Relaxed structures from a DFT study of gaseous MoOCl(NEt2); name: chloro(diethylamido)oxomolybdenum

They can include metastable forms and fragments. An ion may have rearranged or come apart. Learned potentials proposed many of the starting structures.

The neutral form of MoOCl(NEt2) (4 C, 1 Cl, 10 H, 1 Mo, 1 N and 1 O atoms, triplet), relaxed in ωB97X-D3(BJ):
18
pbc="F F F"
Mo -0.245 1.366 -1.201
O 0.686 1.493 -2.571
Cl -1.148 3.288 -0.305
C -2.451 -0.146 0.205
C -1.133 -0.79 0.618
N 0.016 -0.117 0.021
C 1.29 -0.715 0.4
C 2.488 0.034 -0.163
H -2.517 0.901 0.543
H -2.587 -0.175 -0.893
H -3.303 -0.686 0.643
H -1.039 -0.765 1.72
H -1.128 -1.857 0.323
H 1.314 -1.769 0.062
H 1.349 -0.74 1.505
H 2.493 0.021 -1.263
H 2.49 1.086 0.169
H 3.424 -0.428 0.187

The cation of MoOCl(NEt2) (4 C, 1 Cl, 10 H, 1 Mo, 1 N and 1 O atoms, charge +1, doublet), relaxed in ωB97X-D3(BJ):
18
pbc="F F F"
Mo -0.727 1.633 -1.172
O 0.505 2.557 -1.711
Cl -2.712 2.558 -0.823
C -1.353 -0.621 1.738
C -1.332 -0.702 0.216
N -0.194 0.037 -0.392
C 1.131 -0.58 -0.21
C 2.272 0.176 -0.862
H -0.478 -1.108 2.19
H -1.396 0.425 2.078
H -2.251 -1.137 2.109
H -1.266 -1.741 -0.146
H -2.27 -0.287 -0.197
H 1.042 -1.601 -0.619
H 1.291 -0.678 0.875
H 2.127 0.28 -1.949
H 2.408 1.175 -0.423
H 3.202 -0.387 -0.703

The anion of MoOCl(NEt2) (4 C, 1 Cl, 10 H, 1 Mo, 1 N and 1 O atoms, charge -1, doublet), relaxed in ωB97X-D3(BJ):
18
pbc="F F F"
Mo 1.337 1.262 1.265
O 2.603 2.03 0.472
Cl 0.965 1.596 3.575
C -0.133 1.712 -1.632
C -0.616 0.41 -1.002
N -0.056 0.187 0.309
C -0.543 -1.017 0.955
C 0.015 -2.327 0.386
H 0.961 1.707 -1.75
H -0.385 2.569 -0.987
H -0.595 1.861 -2.623
H -0.369 -0.423 -1.696
H -1.729 0.424 -0.938
H -0.284 -0.968 2.028
H -1.656 -1.045 0.909
H -0.251 -2.457 -0.676
H 1.114 -2.322 0.464
H -0.377 -3.199 0.94

The neutral form of MoCl(NEt2) (4 C, 1 Cl, 10 H, 1 Mo and 1 N atoms, quintet), relaxed in ωB97X-D3(BJ):
17
pbc="F F F"
Mo -0.237 -0.985 1.686
Cl -2.118 -1.811 2.76
C -0.102 2.124 1.294
C 0.07 1.435 -0.052
N 0.193 -0.016 0.066
C 0.299 -0.657 -1.241
C 0.365 -2.176 -1.149
H -1.027 1.797 1.8
H 0.751 1.915 1.96
H -0.168 3.215 1.164
H 0.973 1.826 -0.558
H -0.787 1.683 -0.709
H -0.562 -0.361 -1.872
H 1.204 -0.276 -1.751
H 0.467 -2.619 -2.152
H -0.551 -2.593 -0.697
H 1.23 -2.501 -0.548

The cation of MoCl(NEt2) (4 C, 1 Cl, 10 H, 1 Mo and 1 N atoms, charge +1, quartet), relaxed in ωB97X-D3(BJ):
17
pbc="F F F"
Mo -0.416 -0.424 1.712
Cl -0.767 -2.51 2.391
C -0.183 2.106 1.285
C 0.144 1.525 -0.091
N 0.018 0.066 -0.016
C 0.252 -0.689 -1.249
C 0.1 -2.187 -1.062
H -1.245 1.957 1.568
H 0.504 1.727 2.079
H -0.029 3.193 1.317
H 1.171 1.785 -0.395
H -0.552 1.914 -0.852
H -0.458 -0.306 -2.002
H 1.267 -0.43 -1.599
H 0.292 -2.693 -2.019
H -0.918 -2.454 -0.74
H 0.819 -2.579 -0.326

The anion of MoCl(NEt2) (4 C, 1 Cl, 10 H, 1 Mo and 1 N atoms, charge -1, sextet), relaxed in ωB97X-D3(BJ):
17
pbc="F F F"
Mo -0.702 -1.053 1.701
Cl -1.468 -2.325 3.676
C -0.177 2.154 1.211
C 0.147 1.435 -0.095
N 0.009 0.008 -0.003
C 0.346 -0.599 -1.259
C 0.241 -2.122 -1.237
H -1.215 1.95 1.522
H 0.485 1.808 2.021
H -0.056 3.247 1.105
H 1.185 1.723 -0.403
H -0.509 1.859 -0.899
H -0.304 -0.217 -2.088
H 1.386 -0.327 -1.575
H 0.511 -2.557 -2.216
H -0.787 -2.438 -0.991
H 0.91 -2.547 -0.471
